Relaxed surfaces of DyIr3B2 (P6/mmm)

Miller indices refer to the conventional cell with roughly a = 5.4 Å, c = 3.1 Å. A slab's termination, or an adsorbate's site, needn't be the most stable one. Unless it was free, the lattice is the bulk crystal's, which may come from another functional.

A (10-11) slab (12 B, 6 Dy and 18 Ir atoms), relaxed in r2SCAN:
36
Lattice="6.2707 0 0 1.5514 9.8032 0 0 0 23.1423" pbc="T T F"
Ir 3.816 7.88 8.065
B 5.653 8.715 8.176
B 1.9 3.911 8.309
Dy 5.418 5.494 8.845
Dy 1.326 0.762 8.863
Ir 2.382 5.705 9.048
Ir 7.427 8.083 9.041
Ir 4.634 0.772 9.104
Ir 3.573 3.123 9.136
B 5.606 2.644 9.642
B 3.166 7.638 9.926
Ir 1.109 3.553 10.227
Ir 5.147 8.499 10.427
B 3.129 4.55 10.663
B 7.104 9.429 10.66
Ir 5.053 3.926 11.543
Dy 3.103 1.494 11.571
Ir 6.238 1.494 11.571
Ir 3.879 6.395 11.571
Dy 7.014 6.395 11.571
Ir 2.704 8.865 11.599
B 0.653 3.361 12.482
B 4.628 8.241 12.48
Ir 2.61 4.292 12.715
Ir 6.648 9.238 12.916
B 4.591 5.153 13.217
B 0.6 0.343 13.5
Ir 1.572 2.216 14.039
Ir 4.184 9.668 14.006
Ir 6.601 4.708 14.101
Ir 5.376 7.085 14.094
Dy 4.88 2.225 14.28
Dy 2.34 7.297 14.297
B 5.858 8.88 14.833
B 2.105 4.076 14.966
Ir 3.941 4.91 15.077

A (10-11) slab with S added as an adsorbate (12 B, 6 Dy, 18 Ir and 1 S atoms), relaxed in r2SCAN with the first 21 atoms held:
37
Lattice="6.2707 0 0 1.5514 9.8032 0 0 0 23.1423" pbc="T T F"
Ir 3.816 7.88 6.815
B 5.653 8.715 6.926
B 1.9 3.911 7.059
Dy 1.326 0.762 7.613
Dy 5.418 5.494 7.595
Ir 2.382 5.705 7.798
Ir 7.427 8.083 7.791
Ir 4.634 0.772 7.854
Ir 3.573 3.123 7.886
B 5.606 2.644 8.392
B 3.166 7.638 8.676
Ir 1.109 3.553 8.977
Ir 5.147 8.499 9.177
B 3.129 4.55 9.413
B 7.104 9.429 9.41
Dy 3.103 1.494 10.321
Ir 6.238 1.494 10.321
Ir 5.053 3.926 10.293
Ir 3.879 6.395 10.321
Dy 7.014 6.395 10.321
Ir 2.704 8.865 10.349
B 0.657 3.344 11.22
B 4.606 8.268 11.217
Ir 2.604 4.286 11.464
Ir 6.622 9.224 11.651
B 4.593 5.17 11.975
B 0.583 0.306 12.26
Ir 4.193 9.663 12.74
Ir 1.555 2.185 12.782
Ir 6.573 4.645 12.822
Ir 5.327 7.05 12.799
Dy 4.86 2.201 13.038
Dy 2.296 7.348 13.127
B 2.082 4.004 13.714
B 5.903 9.022 13.677
Ir 3.891 4.864 13.827
S 6.435 7.775 14.867

A (10-11) slab with S added as an adsorbate (12 B, 6 Dy, 18 Ir and 1 S atoms), relaxed in r2SCAN with the first 21 atoms held:
37
Lattice="6.2707 0 0 1.5514 9.8032 0 0 0 23.1423" pbc="T T F"
Ir 3.816 7.88 6.815
B 5.653 8.715 6.926
B 1.9 3.911 7.059
Dy 1.326 0.762 7.613
Dy 5.418 5.494 7.595
Ir 2.382 5.705 7.798
Ir 7.427 8.083 7.791
Ir 4.634 0.772 7.854
Ir 3.573 3.123 7.886
B 5.606 2.644 8.392
B 3.166 7.638 8.676
Ir 1.109 3.553 8.977
Ir 5.147 8.499 9.177
B 3.129 4.55 9.413
B 7.104 9.429 9.41
Dy 3.103 1.494 10.321
Ir 6.238 1.494 10.321
Ir 5.053 3.926 10.293
Ir 3.879 6.395 10.321
Dy 7.014 6.395 10.321
Ir 2.704 8.865 10.349
B 0.663 3.378 11.177
B 4.631 8.239 11.23
Ir 2.598 4.287 11.468
Ir 6.65 9.212 11.663
B 4.57 5.145 11.96
B 0.621 0.352 12.196
Ir 1.492 2.188 12.766
Ir 6.577 4.729 12.767
Ir 4.185 9.634 12.754
Ir 5.302 7.073 12.864
Dy 4.877 2.212 13.028
Dy 2.271 7.312 13.08
B 5.875 8.844 13.579
Ir 3.928 4.983 13.838
B 1.957 4.47 13.867
S 2.692 2.937 14.731

A (10-11) slab (12 B, 6 Dy and 18 Ir atoms), relaxed in HSE06+D4 with the first 21 atoms held:
36
Lattice="6.2707 0 0 1.5514 9.8032 0 0 0 23.1423" pbc="T T F"
Ir 3.816 7.88 6.815
B 5.653 8.715 6.926
B 1.9 3.911 7.059
Dy 1.326 0.762 7.613
Dy 5.418 5.494 7.595
Ir 2.382 5.705 7.798
Ir 7.427 8.083 7.791
Ir 4.634 0.772 7.854
Ir 3.573 3.123 7.886
B 5.606 2.644 8.392
B 3.166 7.638 8.676
Ir 1.109 3.553 8.977
Ir 5.147 8.499 9.177
B 3.129 4.55 9.413
B 7.104 9.429 9.41
Dy 3.103 1.494 10.321
Ir 6.238 1.494 10.321
Ir 5.053 3.926 10.293
Ir 3.879 6.395 10.321
Dy 7.014 6.395 10.321
Ir 2.704 8.865 10.349
B 0.659 3.352 11.177
B 4.622 8.248 11.2
Ir 2.598 4.289 11.429
Ir 6.634 9.221 11.614
B 4.551 5.15 11.945
B 0.583 0.321 12.213
Ir 1.554 2.206 12.721
Ir 4.172 9.665 12.707
Ir 6.559 4.693 12.751
Ir 5.356 7.075 12.775
Dy 4.886 2.193 12.981
Dy 2.338 7.312 12.994
B 5.831 8.862 13.514
B 2.034 4.064 13.638
Ir 3.873 4.875 13.775

A (10-11) slab with S added as an adsorbate (12 B, 6 Dy, 18 Ir and 1 S atoms), relaxed in HSE06+D4 with the first 21 atoms held:
37
Lattice="6.2707 0 0 1.5514 9.8032 0 0 0 23.1423" pbc="T T F"
Ir 3.816 7.88 6.815
B 5.653 8.715 6.926
B 1.9 3.911 7.059
Dy 1.326 0.762 7.613
Dy 5.418 5.494 7.595
Ir 2.382 5.705 7.798
Ir 7.427 8.083 7.791
Ir 4.634 0.772 7.854
Ir 3.573 3.123 7.886
B 5.606 2.644 8.392
B 3.166 7.638 8.676
Ir 1.109 3.553 8.977
Ir 5.147 8.499 9.177
B 3.129 4.55 9.413
B 7.104 9.429 9.41
Dy 3.103 1.494 10.321
Ir 6.238 1.494 10.321
Ir 5.053 3.926 10.293
Ir 3.879 6.395 10.321
Dy 7.014 6.395 10.321
Ir 2.704 8.865 10.349
B 0.662 3.349 11.171
B 4.6 8.271 11.186
Ir 2.596 4.284 11.428
Ir 6.605 9.21 11.599
B 4.566 5.169 11.948
B 0.567 0.295 12.212
Ir 1.539 2.173 12.712
Ir 6.545 4.635 12.748
Ir 5.307 7.042 12.735
Ir 4.183 9.659 12.693
Dy 4.868 2.173 12.995
Dy 2.295 7.373 13.066
B 2.041 3.991 13.635
B 5.891 9.007 13.611
Ir 3.845 4.842 13.772
S 6.418 7.736 14.776
